Relaxed surfaces of YOF (P2/c)

Miller indices refer to the conventional cell with roughly a = 12.2 Å, b = 5.4 Å, c = 12.2 Å, beta = 90.1°. A slab's termination, or an adsorbate's site, needn't be the most stable one. Unless it was free, the lattice is the bulk crystal's, which may come from another functional.

A (010) slab (40 F, 40 O and 40 Y atoms), relaxed in r2SCAN:
120
Lattice="12.2068 0 0 0.0081 12.2073 0 0 0 26.0419" pbc="T T F"
F 10.555 3.796 7.59
F 7.764 8.411 7.59
F 3.056 6.104 7.891
O 3.052 0 8.045
F 4.369 3.501 8.025
F 1.743 8.707 8.025
F 6.18 1.179 8.123
F 7.277 4.504 8.063
F 11.041 7.704 8.063
F 12.139 11.028 8.123
F 9.155 0 8.42
Y 9.753 2.131 8.881
Y 8.565 10.077 8.881
Y 11.023 5.639 9.034
Y 7.295 6.569 9.034
Y 1.306 0.305 9.088
Y 4.806 11.902 9.088
Y 2.732 4.334 9.232
Y 3.379 7.874 9.232
Y 6.031 3.043 9.395
Y 0.081 9.165 9.395
O 0.681 4.914 9.932
O 5.43 7.293 9.932
O 11.358 1.193 9.99
O 6.96 11.014 9.99
O 1.862 2.33 10.065
O 10.412 3.782 10.126
O 9.159 6.104 10.054
O 7.906 8.425 10.126
O 4.25 9.878 10.065
O 8.06 2.261 10.32
O 10.258 9.947 10.32
O 3.056 6.104 10.526
F 3.052 0 10.65
O 6.763 4.88 10.6
O 11.556 7.328 10.6
O 5.332 1.237 10.679
O 4.282 3.743 10.71
O 1.83 8.464 10.71
O 0.78 10.97 10.679
Y 0.014 3.045 11.145
Y 6.098 9.163 11.145
Y 8.71 4.262 11.365
Y 9.608 7.945 11.365
Y 7.266 0.45 11.48
Y 4.964 5.69 11.528
Y 1.148 6.518 11.528
Y 11.052 11.757 11.48
Y 3.462 1.926 11.669
Y 2.65 10.281 11.669
F 0.322 1.171 12.542
F 10.321 2.812 12.51
F 11.842 4.969 12.492
F 6.476 7.238 12.492
F 7.997 9.395 12.51
F 5.789 11.036 12.542
F 1.845 3.455 12.643
F 4.267 8.752 12.643
O 9.155 0 12.654
F 9.159 6.104 12.827
F 3.056 6.104 13.215
O 3.052 0 13.388
F 7.948 3.455 13.399
F 10.37 8.752 13.399
F 6.426 1.171 13.499
F 4.218 2.812 13.531
F 5.739 4.969 13.55
F 0.372 7.238 13.55
F 1.894 9.395 13.531
F 11.893 11.036 13.499
Y 9.565 1.926 14.373
Y 8.753 10.281 14.373
Y 11.067 5.69 14.514
Y 7.251 6.518 14.514
Y 1.163 0.45 14.562
Y 4.949 11.757 14.562
Y 2.607 4.262 14.677
Y 3.505 7.945 14.677
Y 6.117 3.045 14.897
Y 12.201 9.163 14.897
O 10.385 3.743 15.332
O 7.933 8.464 15.332
F 9.155 0 15.392
O 11.435 1.237 15.363
O 0.659 4.88 15.442
O 5.452 7.328 15.442
O 6.883 10.97 15.363
O 9.159 6.104 15.515
O 1.957 2.261 15.722
O 4.155 9.947 15.722
O 4.309 3.782 15.916
O 1.802 8.425 15.916
O 7.965 2.33 15.977
O 3.056 6.104 15.988
O 10.353 9.878 15.977
O 5.255 1.193 16.052
O 6.785 4.914 16.11
O 11.534 7.293 16.11
O 0.857 11.014 16.052
Y 12.134 3.043 16.646
Y 6.184 9.165 16.646
Y 8.836 4.334 16.81
Y 9.483 7.874 16.81
Y 7.409 0.305 16.954
Y 4.92 5.639 17.008
Y 1.192 6.569 17.008
Y 10.909 11.902 16.954
Y 3.65 2.131 17.161
Y 2.462 10.077 17.161
F 3.052 0 17.621
F 0.076 1.179 17.919
F 6.035 11.028 17.919
O 9.155 0 17.997
F 10.472 3.501 18.017
F 1.174 4.504 17.979
F 4.937 7.704 17.979
F 7.846 8.707 18.017
F 9.159 6.104 18.151
F 4.451 3.796 18.452
F 1.66 8.411 18.452
